Relaxed structures from a DFT study of these cases:
- Sn on In's site with added H near the interface of amorphous Al2O3 on bixbyite In2O3(001)
- Sn on In's site near the interface of amorphous Al2O3 on bixbyite In2O3(001)

They can include metastable forms and reference structures, such as a clean host or a free molecule. Learned potentials proposed many of the starting structures, and made any amorphous part.

A periodic cell (Al44HIn47O138Sn, charge +1, net moment 1 μB), relaxed in HSE06:
231
Lattice="10.1571 0 0 0 10.1571 0 0 0 26.5713" pbc="T T T"
O 9.587 3.228 0.001
O 6.446 3.994 0.176
O 1.95 4.497 0.272
O 3.873 9.491 0.364
In 2.683 7.783 0.957
In 7.872 2.69 1.125
In 0.086 4.954 1.09
In 0.215 9.842 1.081
In 2.714 2.789 1.248
In 7.615 7.761 1.153
In 5.295 0.575 1.253
In 5.36 5.436 1.276
O 9.314 1.243 2.111
O 1.196 6.431 2.149
O 6.317 9.096 2.141
O 4.196 4.047 2.249
O 4.01 6.796 2.335
O 1.716 9.171 2.422
O 8.743 4.132 2.49
O 6.801 6.346 2.535
O 9.078 8.666 2.483
O 3.667 1.343 2.559
O 6.501 1.73 2.637
O 1.377 3.63 2.693
In 7.827 0.125 3.331
In 2.655 5.245 3.317
In 9.982 2.672 3.685
In 0.485 7.76 3.652
In 5.526 7.764 3.67
In 4.918 2.679 3.768
In 2.67 0.154 3.995
In 7.798 5.223 4.064
O 1.352 1.698 4.843
O 6.446 3.679 4.839
O 9.115 6.804 4.816
O 4.014 8.725 4.765
O 8.751 1.27 4.879
O 3.661 4.137 4.92
O 1.736 6.355 4.886
O 6.797 9.188 4.865
O 6.327 6.436 5.242
O 1.261 9.108 5.215
O 4.104 1.333 5.287
O 9.209 4.031 5.268
In 0.161 0.495 6.22
In 2.69 2.703 6.224
In 7.783 2.692 6.228
In 5.225 4.896 6.237
In 0.166 5.582 6.219
In 2.682 7.774 6.211
In 7.761 7.775 6.208
In 5.236 9.962 6.207
O 6.349 1.352 7.189
O 1.272 4.047 7.218
O 4.108 6.434 7.207
O 9.189 9.122 7.182
O 1.719 1.281 7.591
O 6.803 4.115 7.572
O 8.741 6.362 7.569
O 1.349 6.812 7.648
O 6.422 8.742 7.636
O 3.656 9.195 7.551
O 9.119 1.73 7.655
O 4.03 3.661 7.679
In 7.763 0.161 8.396
In 2.691 5.239 8.426
In 4.877 7.784 8.744
In 9.968 7.791 8.742
In 0.502 2.7 8.761
In 5.572 2.692 8.763
In 2.687 0.161 9.094
In 7.777 5.236 9.089
O 6.79 1.269 9.943
O 4.022 1.723 9.935
O 9.128 3.662 9.92
O 6.424 6.814 9.876
O 1.34 8.759 9.889
O 8.738 9.21 9.938
O 1.721 4.122 9.984
O 3.65 6.375 9.964
O 6.375 4.054 10.309
O 9.21 6.428 10.322
O 4.101 9.145 10.315
O 1.257 1.362 10.358
In 5.199 0.52 11.313
In 2.675 2.674 11.335
In 7.766 2.689 11.27
In 0.166 4.87 11.294
In 5.247 5.585 11.267
In 2.709 7.822 11.288
In 7.74 7.803 11.261
In 0.135 9.997 11.295
O 4.127 4.027 12.173
O 6.301 9.114 12.229
O 1.303 6.427 12.326
O 9.174 1.382 12.368
H 9.179 6.386 12.499
O 6.41 1.79 12.639
O 6.851 6.308 12.65
O 9.105 8.788 12.647
O 1.327 3.657 12.747
O 8.677 4.113 12.711
O 4.08 6.863 12.678
O 1.691 9.176 12.657
O 3.606 1.302 12.843
In 7.685 0.133 13.421
In 2.756 5.27 13.383
In 4.896 2.716 13.842
In 0.411 7.731 13.777
In 9.992 2.706 13.918
In 5.525 7.776 13.91
Sn 7.878 5.307 14.161
In 2.557 0.05 14.281
O 3.868 4.28 14.816
O 8.87 6.944 14.845
O 6.989 8.957 14.873
O 4.175 9.046 14.979
O 1.039 1.39 15.068
O 6.765 3.59 15.056
O 8.667 1.137 15.192
O 5.77 1.276 15.221
O 6.237 6.095 15.211
O 2.126 6.274 15.236
O 9.325 4.252 15.274
O 1.084 8.88 15.422
Al 7.24 1.991 15.789
Al 7.977 8.061 15.962
Al 4.765 0.136 16.093
Al 10.134 0.153 16.091
O 3.311 1.138 16.231
Al 6.03 4.712 16.271
Al 3.034 4.907 16.28
O 1.569 3.846 16.36
Al 1.9 2.074 16.724
Al 0.042 4.774 16.717
Al 1.659 7.278 16.671
O 9.126 9.042 16.909
O 4.628 4.081 17.12
O 0.087 6.498 17.169
O 7.46 4.86 17.397
O 7.035 7.577 17.352
O 0.625 1.057 17.524
O 7.285 2.062 17.547
O 2.826 6.093 17.628
O 5.57 9.889 17.578
O 1.451 8.481 18.017
O 9.757 3.917 18.287
O 2.437 2.787 18.434
Al 7.991 3.451 18.432
Al 7.58 6.308 18.415
Al 9.855 8.136 18.367
Al 4.16 3.198 18.571
Al 5.84 8.287 18.589
Al 6.491 0.811 18.723
O 4.125 7.978 18.955
Al 0.75 0.702 19.274
Al 1.088 3.589 19.346
Al 2.592 8.708 19.35
O 4.99 1.802 19.37
Al 3.324 6.201 19.402
O 6.203 6.594 19.407
O 8.897 6.949 19.443
O 6.81 9.405 19.595
O 9.728 9.538 19.596
O 6.925 3.913 19.724
O 4.277 4.561 19.66
O 2.449 0.261 19.755
O 7.703 1.452 20.024
O 0.291 2.197 20.154
O 1.865 4.896 20.218
O 2.102 7.328 20.305
Al 5.939 5.325 20.611
Al 8.23 9.837 20.659
Al 3.931 1.014 20.784
Al 6.494 2.575 20.927
O 4.282 6.264 21.212
Al 8.571 6.787 21.262
Al 3.701 4.241 21.425
O 3.099 2.483 21.503
Al 9.274 2.272 21.573
Al 1.668 6.167 21.645
O 5.537 1.235 21.735
O 7.312 5.681 21.735
O 5.454 3.951 21.792
O 7.899 8.377 21.795
O 3.738 9.505 21.776
O 9.183 0.54 22.007
O 10.058 6.121 22.001
O 7.766 2.951 22.107
Al 3.992 7.722 22.201
O 0.155 3.398 22.495
O 2.487 4.679 22.664
Al 1.83 2.866 22.816
O 1.5 0.983 22.948
O 2.407 7.355 22.868
Al 6.952 4.243 23.098
Al 2.942 0.006 23.211
Al 6.947 8.311 23.345
Al 0.012 0.09 23.406
Al 9.977 4.962 23.406
Al 5.736 1.202 23.484
O 5.231 7.742 23.484
O 0.126 8.589 23.965
O 6.909 10.038 23.982
O 4.115 0.934 24.128
O 6.17 2.743 24.174
O 8.447 4.697 24.167
O 6.14 5.4 24.181
O 7.962 7.412 24.443
Al 1.771 7.713 24.55
O 1.649 3.169 24.593
O 0.877 5.882 24.561
O 2.512 9.36 24.664
O 9.497 1.07 24.782
Al 4.84 6.356 24.904
Al 2.329 4.876 25.169
Al 7.51 5.838 25.249
O 4.11 4.592 25.291
Al 7.934 0.362 25.382
Al 9.465 7.801 25.408
O 3.148 6.82 25.468
Al 0.475 2.267 25.583
Al 5.268 3.277 25.587
Al 3.234 0.485 25.76
O 6.037 6.725 26.3
O 0.893 8.09 26.337
O 8.627 9.167 26.326
O 4.22 2.013 26.442
O 1.594 1.184 26.537
O 6.952 1.17 26.532
O 8.802 6.361 26.545

A periodic cell (Al44HIn47O138Sn), relaxed in HSE06:
231
Lattice="10.1571 0 0 0 10.1571 0 0 0 26.5713" pbc="T T T"
O 6.451 4.005 0.16
O 1.944 4.494 0.244
O 3.873 9.495 0.343
In 2.682 7.785 0.946
In 7.869 2.693 1.112
In 0.086 4.953 1.078
In 7.612 7.759 1.142
In 0.211 9.844 1.07
In 5.291 0.575 1.238
In 2.711 2.793 1.235
In 5.35 5.438 1.257
O 9.306 1.243 2.086
O 1.196 6.432 2.126
O 6.31 9.092 2.118
O 4.19 4.045 2.229
O 4.004 6.792 2.317
O 1.712 9.166 2.4
O 3.659 1.338 2.538
O 8.738 4.132 2.47
O 6.794 6.342 2.513
O 9.075 8.666 2.465
O 6.494 1.728 2.617
O 1.365 3.631 2.671
In 7.816 0.119 3.315
In 2.649 5.239 3.306
In 0.472 7.748 3.638
In 9.974 2.666 3.672
In 5.518 7.757 3.656
In 4.905 2.671 3.754
In 2.66 0.144 3.98
In 7.781 5.21 4.048
O 3.995 8.71 4.739
O 8.741 1.259 4.848
O 1.34 1.683 4.817
O 6.434 3.667 4.806
O 9.098 6.788 4.783
O 6.783 9.174 4.836
O 3.646 4.119 4.896
O 1.716 6.342 4.862
O 9.194 4.014 5.241
O 6.307 6.42 5.215
O 1.246 9.094 5.187
O 4.087 1.317 5.261
In 0.144 0.472 6.205
In 2.673 2.683 6.212
In 7.767 2.674 6.211
In 5.207 4.881 6.225
In 0.145 5.562 6.204
In 2.658 7.756 6.198
In 7.743 7.754 6.19
In 5.213 9.943 6.189
O 6.33 1.335 7.147
O 9.173 9.088 7.148
O 1.254 4.022 7.188
O 4.075 6.413 7.172
O 6.779 4.094 7.525
O 8.715 6.33 7.529
O 3.625 9.18 7.522
O 1.703 1.255 7.564
O 9.106 1.693 7.613
O 1.319 6.788 7.622
O 6.39 8.724 7.593
O 4.008 3.641 7.653
In 7.743 0.13 8.362
In 2.656 5.209 8.415
In 0.489 2.67 8.748
In 5.55 2.664 8.743
In 9.927 7.737 8.739
In 4.842 7.765 8.721
In 2.658 0.135 9.089
In 7.755 5.2 9.064
O 9.098 3.627 9.821
O 6.388 6.779 9.79
O 6.766 1.226 9.891
O 3.999 1.692 9.9
O 3.606 6.356 9.922
O 1.303 8.715 9.869
O 8.701 9.163 9.893
O 1.688 4.095 9.977
O 1.239 1.322 10.338
O 6.35 4.016 10.258
O 9.169 6.382 10.313
O 4.057 9.113 10.29
In 7.766 2.627 11.211
In 5.202 5.552 11.216
In 7.686 7.754 11.227
In 5.168 0.487 11.3
In 2.676 2.648 11.331
In 0.107 4.828 11.31
In 2.655 7.777 11.272
In 0.09 9.936 11.262
O 4.114 4.009 12.136
O 6.261 9.077 12.201
O 9.157 1.261 12.335
O 1.218 6.39 12.357
O 6.746 6.299 12.537
O 6.401 1.749 12.573
O 8.743 3.928 12.589
O 4 6.845 12.633
O 9.045 8.687 12.605
O 1.66 9.171 12.642
O 3.637 1.281 12.815
O 1.339 3.598 12.752
In 7.621 0.096 13.421
In 2.745 5.227 13.377
In 0.388 7.774 13.745
In 10.018 2.562 13.843
In 4.972 2.693 13.867
In 5.435 7.728 13.905
Sn 7.897 5.363 14.007
In 2.597 0.032 14.249
O 3.81 4.157 14.784
O 6.815 9.008 14.884
O 4.209 9.136 14.935
O 6.73 3.679 14.958
O 1.128 1.317 15.063
O 8.943 7.393 15.131
O 8.73 0.858 15.161
O 6.029 1.358 15.226
O 6.024 6.186 15.202
O 2.31 6.274 15.24
O 1.108 8.817 15.476
Al 7.586 2.191 15.739
O 9.164 3.341 15.669
H 9.452 6.816 15.824
Al 4.95 0.208 15.999
Al 0.045 0.117 16.091
Al 7.86 8.422 16.086
O 3.487 1.224 16.214
Al 6.039 4.778 16.188
O 1.613 3.771 16.308
Al 3.07 4.883 16.255
Al 2.006 2.032 16.677
Al 10.151 4.416 16.669
Al 1.609 7.139 16.663
O 0.066 6.177 16.801
O 4.659 4.137 17.099
O 9.095 9.194 17.104
O 7.471 4.903 17.369
O 7.011 7.644 17.37
O 0.753 1.014 17.53
O 7.367 2.089 17.538
O 5.634 9.917 17.554
O 2.745 6.006 17.68
O 1.345 8.316 18.063
O 2.477 2.804 18.447
Al 7.996 3.497 18.412
O 9.778 3.906 18.378
Al 7.596 6.355 18.367
Al 4.207 3.222 18.531
Al 9.787 8.37 18.53
Al 5.839 8.329 18.597
Al 6.554 0.856 18.672
O 4.121 7.963 18.905
Al 0.838 0.783 19.296
Al 2.581 8.674 19.305
O 5.042 1.834 19.365
Al 1.141 3.617 19.362
Al 3.323 6.179 19.399
O 6.258 6.64 19.426
O 8.933 7.018 19.4
O 6.837 9.454 19.598
O 2.506 0.235 19.719
O 6.939 3.945 19.715
O 4.311 4.573 19.651
O 9.787 9.666 19.733
O 7.742 1.49 20.043
O 0.371 2.229 20.209
O 1.923 4.9 20.271
O 2.151 7.339 20.343
Al 5.956 5.345 20.593
Al 8.21 9.918 20.713
Al 3.975 1.021 20.761
Al 6.507 2.602 20.908
O 4.31 6.273 21.211
Al 8.574 6.818 21.241
Al 3.714 4.252 21.413
O 3.124 2.482 21.5
Al 9.283 2.308 21.571
O 5.569 1.246 21.728
O 7.327 5.71 21.73
Al 1.69 6.179 21.668
O 5.469 3.968 21.786
O 7.908 8.406 21.792
O 3.765 9.521 21.774
O 10.066 6.144 21.981
O 9.15 0.595 22.068
O 7.777 2.995 22.096
Al 3.998 7.735 22.182
O 0.167 3.425 22.508
O 2.524 4.68 22.694
Al 1.844 2.872 22.807
O 1.503 0.989 22.926
O 2.425 7.365 22.881
Al 6.949 4.266 23.082
Al 2.952 0.023 23.194
Al 6.947 8.322 23.338
Al 0.021 0.107 23.414
Al 9.963 4.987 23.391
Al 5.745 1.215 23.476
O 5.232 7.758 23.477
O 0.126 8.597 23.954
O 6.911 10.046 23.979
O 4.124 0.945 24.118
O 6.174 2.757 24.164
O 8.441 4.715 24.161
O 6.135 5.417 24.168
O 7.962 7.421 24.432
O 0.881 5.883 24.542
O 1.674 3.148 24.589
Al 1.776 7.73 24.551
O 2.504 9.385 24.649
O 9.511 1.071 24.799
Al 4.838 6.374 24.893
Al 2.333 4.865 25.137
Al 7.503 5.848 25.242
O 4.116 4.607 25.296
Al 7.939 0.368 25.376
Al 9.463 7.808 25.396
O 3.152 6.84 25.465
Al 0.484 2.275 25.583
Al 5.27 3.286 25.576
Al 3.236 0.498 25.747
O 6.037 6.734 26.288
O 0.893 8.094 26.318
O 8.625 9.169 26.316
O 4.222 2.022 26.429
O 1.599 1.19 26.538
O 6.949 1.177 26.516
O 8.802 6.368 26.531
O 9.583 3.237 26.555

A periodic cell (Al44HIn47O138Sn), relaxed in HSE06:
231
Lattice="10.1571 0 0 0 10.1571 0 0 0 26.5713" pbc="T T T"
O 9.576 3.228 -0.002
O 6.436 3.991 0.175
O 1.939 4.491 0.257
O 3.866 9.49 0.359
In 2.675 7.781 0.956
In 7.864 2.689 1.126
In 0.082 4.95 1.092
In 0.209 9.841 1.08
In 2.708 2.791 1.246
In 7.612 7.76 1.153
In 5.287 0.573 1.254
In 5.355 5.437 1.276
O 9.309 1.243 2.107
O 1.194 6.432 2.142
O 6.312 9.094 2.136
O 4.188 4.046 2.245
O 4.005 6.795 2.33
O 1.713 9.172 2.417
O 8.736 4.131 2.486
O 6.798 6.345 2.53
O 9.076 8.667 2.478
O 3.66 1.343 2.556
O 6.494 1.728 2.635
O 1.367 3.633 2.684
In 7.824 0.125 3.335
In 2.652 5.244 3.322
In 9.978 2.671 3.69
In 0.484 7.76 3.655
In 5.525 7.763 3.674
In 4.911 2.679 3.772
In 2.666 0.154 4.001
In 7.794 5.221 4.068
O 1.35 1.7 4.84
O 6.443 3.676 4.833
O 9.113 6.802 4.802
O 4.01 8.724 4.757
O 8.749 1.27 4.877
O 3.657 4.133 4.915
O 1.732 6.358 4.879
O 6.794 9.184 4.858
O 6.325 6.433 5.235
O 1.26 9.11 5.212
O 4.099 1.331 5.284
O 9.208 4.029 5.261
In 0.162 0.498 6.234
In 2.684 2.704 6.237
In 7.781 2.691 6.237
In 5.223 4.893 6.246
In 0.165 5.579 6.225
In 2.681 7.772 6.218
In 7.765 7.771 6.21
In 5.234 9.961 6.212
O 6.348 1.351 7.184
O 1.269 4.046 7.219
O 4.102 6.43 7.192
O 9.191 9.118 7.173
O 8.741 6.353 7.547
O 3.657 9.197 7.543
O 1.717 1.285 7.59
O 6.803 4.114 7.562
O 1.349 6.808 7.642
O 6.422 8.741 7.621
O 9.121 1.731 7.657
O 4.028 3.659 7.677
In 7.766 0.153 8.403
In 2.683 5.234 8.453
In 4.888 7.773 8.742
In 0.498 2.711 8.793
In 5.565 2.688 8.775
In 9.971 7.78 8.753
In 2.686 0.164 9.1
In 7.79 5.226 9.092
O 6.442 6.806 9.847
O 6.779 1.253 9.932
O 4.014 1.721 9.941
O 9.121 3.665 9.931
O 3.685 6.37 9.944
O 1.354 8.761 9.872
O 8.747 9.201 9.929
O 1.7 4.128 10
O 6.37 4.04 10.293
O 9.215 6.424 10.299
O 4.111 9.144 10.299
O 1.258 1.354 10.359
In 5.186 0.507 11.33
In 7.759 2.654 11.267
In 5.274 5.582 11.27
In 2.737 7.822 11.283
In 7.77 7.77 11.265
In 0.148 9.97 11.307
In 2.658 2.68 11.351
In 0.111 4.911 11.384
O 4.141 4.015 12.165
O 1.428 6.432 12.231
O 6.306 9.096 12.22
O 9.181 1.327 12.356
O 6.398 1.748 12.634
O 6.874 6.317 12.603
O 9.099 8.756 12.643
O 8.599 3.96 12.722
O 4.125 6.864 12.67
O 1.682 9.154 12.66
O 1.313 3.658 12.765
O 3.598 1.302 12.854
H 9.466 6.083 12.993
In 7.697 0.107 13.406
In 2.778 5.275 13.358
In 4.923 2.724 13.842
In 0.364 7.627 13.752
In 9.957 2.692 13.915
In 5.544 7.768 13.911
Sn 8.025 5.416 14.083
In 2.538 0.027 14.277
O 3.878 4.297 14.806
O 6.947 9.009 14.898
O 8.852 7.034 15.016
O 4.159 9.029 14.993
O 1.036 1.392 15.073
O 6.782 3.566 15.053
O 6.279 6.095 15.148
O 8.665 1.128 15.198
O 5.749 1.282 15.239
O 2.109 6.275 15.223
O 9.359 4.288 15.27
O 1.06 8.859 15.414
Al 7.232 1.99 15.784
Al 7.934 8.146 16.013
Al 4.755 0.13 16.093
Al 10.134 0.152 16.094
O 3.301 1.126 16.246
Al 6.064 4.719 16.202
Al 3.049 4.932 16.266
O 1.592 3.863 16.383
Al 1.664 7.325 16.635
Al 1.902 2.081 16.714
Al 0.066 4.808 16.711
O 9.109 9.085 16.969
O 4.658 4.108 17.101
O 0.138 6.517 17.224
O 7.457 4.888 17.389
O 6.978 7.606 17.367
O 0.626 1.074 17.526
O 7.301 2.068 17.554
O 2.862 6.134 17.608
O 5.555 9.911 17.597
O 1.468 8.522 18.006
O 9.764 3.935 18.281
O 2.459 2.79 18.439
Al 7.994 3.486 18.404
Al 7.555 6.332 18.402
Al 9.879 8.125 18.367
Al 4.181 3.22 18.542
Al 5.827 8.313 18.608
Al 6.507 0.827 18.719
O 4.125 7.997 18.992
Al 0.753 0.704 19.265
Al 1.096 3.588 19.328
O 5.013 1.834 19.381
Al 3.334 6.221 19.382
O 6.201 6.613 19.431
O 8.88 6.957 19.437
Al 2.585 8.722 19.353
O 4.286 4.579 19.644
O 6.813 9.424 19.604
O 9.75 9.529 19.618
O 6.936 3.919 19.72
O 2.454 0.275 19.763
O 7.721 1.455 20.045
O 0.295 2.199 20.146
O 1.879 4.886 20.222
O 2.081 7.327 20.285
Al 5.934 5.319 20.602
Al 8.241 9.835 20.658
Al 3.925 1.029 20.774
Al 6.479 2.578 20.913
O 4.26 6.263 21.215
Al 8.556 6.784 21.247
Al 3.678 4.256 21.403
Al 9.246 2.269 21.539
O 3.09 2.49 21.501
Al 1.66 6.17 21.63
O 5.525 1.238 21.734
O 7.302 5.68 21.74
O 5.437 3.954 21.782
O 7.895 8.374 21.795
O 3.734 9.505 21.777
O 9.177 0.543 22.012
O 10.048 6.121 21.987
O 7.747 2.95 22.108
Al 3.983 7.725 22.197
O 0.134 3.393 22.478
O 2.471 4.683 22.666
Al 1.812 2.869 22.799
O 1.496 0.985 22.948
O 2.393 7.361 22.858
Al 6.941 4.246 23.088
Al 2.939 0.01 23.207
Al 6.941 8.311 23.339
Al 0.007 0.096 23.404
Al 9.968 4.96 23.39
Al 5.731 1.205 23.479
O 5.224 7.739 23.481
O 0.118 8.594 23.964
O 6.901 10.037 23.98
O 4.112 0.932 24.129
O 6.161 2.744 24.174
O 8.441 4.699 24.161
O 6.132 5.397 24.181
O 7.953 7.413 24.441
Al 1.762 7.714 24.541
O 1.63 3.171 24.58
O 0.863 5.886 24.552
O 2.506 9.361 24.659
O 9.49 1.069 24.784
Al 4.831 6.354 24.9
Al 2.316 4.873 25.152
Al 7.504 5.838 25.244
O 4.098 4.59 25.283
Al 7.927 0.361 25.379
Al 9.459 7.8 25.404
O 3.139 6.82 25.458
Al 0.466 2.269 25.579
Al 5.258 3.278 25.583
Al 3.228 0.485 25.756
O 6.027 6.723 26.296
O 0.887 8.091 26.333
O 8.62 9.165 26.323
O 4.212 2.014 26.44
O 1.589 1.187 26.531
O 6.946 1.167 26.53
O 8.795 6.361 26.541

A periodic cell (Al44HIn47O138Sn, charge +1, net moment 1 μB), relaxed in HSE06:
231
Lattice="10.1571 0 0 0 10.1571 0 0 0 26.5713" pbc="T T T"
O 6.457 4.023 0.145
O 1.944 4.496 0.253
O 3.873 9.498 0.342
In 2.68 7.794 0.954
In 7.868 2.706 1.113
In 0.087 4.962 1.087
In 7.618 7.772 1.149
In 0.211 9.854 1.074
In 5.29 0.583 1.242
In 2.713 2.8 1.242
In 5.359 5.449 1.268
O 9.308 1.258 2.088
O 1.199 6.447 2.127
O 6.316 9.109 2.121
O 4.197 4.055 2.227
O 4.01 6.805 2.321
O 1.716 9.182 2.4
O 3.666 1.353 2.538
O 8.738 4.146 2.471
O 6.8 6.359 2.517
O 9.079 8.682 2.465
O 6.498 1.746 2.615
O 1.37 3.649 2.674
In 7.824 0.142 3.318
In 2.655 5.258 3.306
In 0.482 7.771 3.638
In 9.979 2.687 3.671
In 5.522 7.779 3.657
In 4.917 2.693 3.754
In 2.665 0.168 3.978
In 7.794 5.238 4.049
O 4.007 8.742 4.738
O 1.35 1.712 4.819
O 6.443 3.697 4.816
O 9.109 6.819 4.792
O 6.792 9.204 4.84
O 8.749 1.285 4.858
O 3.657 4.151 4.896
O 1.728 6.368 4.863
O 9.207 4.046 5.242
O 6.323 6.452 5.22
O 1.253 9.123 5.189
O 4.098 1.35 5.263
In 0.158 0.509 6.203
In 2.684 2.716 6.205
In 7.782 2.712 6.207
In 5.221 4.915 6.217
In 0.159 5.595 6.199
In 2.673 7.79 6.186
In 7.757 7.791 6.187
In 5.23 9.981 6.181
O 6.345 1.373 7.155
O 1.261 4.057 7.199
O 4.096 6.451 7.174
O 9.187 9.135 7.16
O 8.737 6.374 7.548
O 3.645 9.216 7.519
O 1.711 1.297 7.569
O 9.115 1.753 7.635
O 6.802 4.135 7.551
O 1.34 6.827 7.623
O 6.417 8.763 7.604
O 4.024 3.679 7.654
In 7.76 0.18 8.357
In 2.673 5.248 8.392
In 0.499 2.714 8.749
In 5.573 2.709 8.728
In 4.864 7.805 8.701
In 9.956 7.792 8.723
In 2.679 0.174 9.068
In 7.779 5.253 9.072
O 6.402 6.825 9.826
O 6.795 1.284 9.908
O 4.022 1.738 9.897
O 9.131 3.678 9.933
O 3.621 6.388 9.923
O 1.32 8.768 9.873
O 8.728 9.236 9.912
O 1.715 4.143 9.98
O 1.258 1.374 10.345
O 6.386 4.064 10.294
O 9.189 6.448 10.338
O 4.085 9.152 10.287
In 7.779 2.693 11.237
In 5.201 5.585 11.181
In 2.679 7.819 11.239
In 7.718 7.832 11.198
In 5.207 0.534 11.254
In 2.692 2.692 11.301
In 0.161 4.899 11.296
In 0.109 10.01 11.254
O 4.14 4.036 12.153
O 6.285 9.136 12.201
O 9.171 1.384 12.359
O 1.26 6.41 12.364
O 6.434 1.808 12.593
O 6.787 6.353 12.565
O 4.035 6.873 12.632
O 9.062 8.765 12.637
O 1.673 9.191 12.634
O 3.655 1.305 12.808
O 1.36 3.631 12.768
O 8.774 4.191 12.809
In 7.64 0.146 13.441
In 2.791 5.25 13.377
In 0.388 7.769 13.691
In 4.95 2.69 13.84
In 5.455 7.813 13.829
In 10.089 2.579 13.876
Sn 7.672 5.332 14.021
In 2.634 0.04 14.195
O 3.927 4.234 14.808
O 6.951 8.896 14.825
O 8.829 6.804 14.883
O 4.242 9.152 14.936
O 6.741 3.698 14.971
O 1.135 1.234 15.071
O 8.752 0.898 15.182
O 6.044 1.342 15.207
O 2.319 6.231 15.247
O 6.16 6.169 15.201
O 1.073 8.699 15.452
O 9.141 3.455 15.598
Al 7.587 2.174 15.743
Al 4.941 0.23 16.02
H 9.659 6.375 15.968
Al 7.863 8.021 15.951
Al 0.009 0.027 16.061
O 3.494 1.234 16.222
Al 5.996 4.748 16.24
O 1.627 3.694 16.267
Al 3.059 4.845 16.265
Al 1.65 7.157 16.632
Al 1.985 1.954 16.7
Al 0.033 4.304 16.704
O 0.082 6.104 16.76
O 9.104 8.908 16.91
O 4.629 4.111 17.139
O 7.447 4.864 17.387
O 6.967 7.548 17.358
O 0.693 0.936 17.511
O 7.351 2.074 17.524
O 5.61 9.894 17.549
O 2.693 5.964 17.676
O 1.313 8.274 18.047
O 2.424 2.761 18.444
O 9.769 3.852 18.378
Al 7.529 6.295 18.427
Al 7.971 3.45 18.452
Al 9.739 8.309 18.485
Al 4.157 3.185 18.563
Al 5.805 8.305 18.58
Al 6.515 0.832 18.676
O 4.079 7.934 18.863
Al 0.786 0.737 19.292
Al 2.55 8.646 19.303
O 4.997 1.795 19.353
Al 1.12 3.57 19.411
Al 3.269 6.142 19.412
O 8.907 6.961 19.384
O 6.199 6.635 19.454
O 6.808 9.424 19.581
O 9.702 9.634 19.65
O 2.454 0.203 19.708
O 6.908 3.946 19.724
O 4.264 4.543 19.667
O 7.694 1.482 20.012
O 0.329 2.183 20.211
O 1.874 4.894 20.256
O 2.116 7.318 20.339
Al 5.922 5.348 20.635
Al 8.173 9.895 20.703
Al 3.954 0.996 20.775
Al 6.493 2.594 20.924
O 4.279 6.258 21.218
Al 8.565 6.8 21.261
Al 3.706 4.227 21.436
O 3.101 2.466 21.488
Al 9.284 2.287 21.609
O 5.555 1.235 21.726
O 7.316 5.693 21.732
Al 1.674 6.167 21.687
O 5.455 3.953 21.797
O 7.888 8.39 21.782
O 3.741 9.513 21.765
O 9.142 0.564 22.042
O 10.052 6.129 21.991
O 7.771 2.976 22.096
Al 3.985 7.726 22.196
O 0.163 3.418 22.506
O 2.505 4.668 22.68
Al 1.835 2.86 22.824
O 1.485 0.981 22.919
O 2.409 7.362 22.882
Al 6.947 4.244 23.109
Al 2.933 0.012 23.199
Al 6.939 8.315 23.347
Al 0.006 0.093 23.416
Al 9.957 4.976 23.411
Al 5.731 1.206 23.483
O 5.225 7.756 23.472
O 0.116 8.588 23.95
O 6.905 10.043 23.976
O 4.105 0.947 24.107
O 6.166 2.752 24.16
O 8.433 4.698 24.17
O 6.131 5.416 24.164
O 7.958 7.409 24.428
O 0.88 5.875 24.542
O 1.663 3.151 24.593
Al 1.766 7.725 24.564
O 2.497 9.379 24.654
O 9.498 1.078 24.783
Al 4.832 6.362 24.901
Al 2.33 4.871 25.156
O 4.109 4.599 25.279
Al 7.492 5.84 25.258
Al 7.931 0.374 25.378
Al 9.453 7.807 25.401
O 3.145 6.829 25.463
Al 0.476 2.274 25.59
Al 5.267 3.285 25.581
Al 3.228 0.499 25.753
O 6.03 6.736 26.285
O 0.889 8.09 26.314
O 8.621 9.176 26.311
O 4.216 2.023 26.424
O 1.592 1.188 26.534
O 6.941 1.192 26.51
O 8.796 6.372 26.534
O 9.581 3.245 26.555
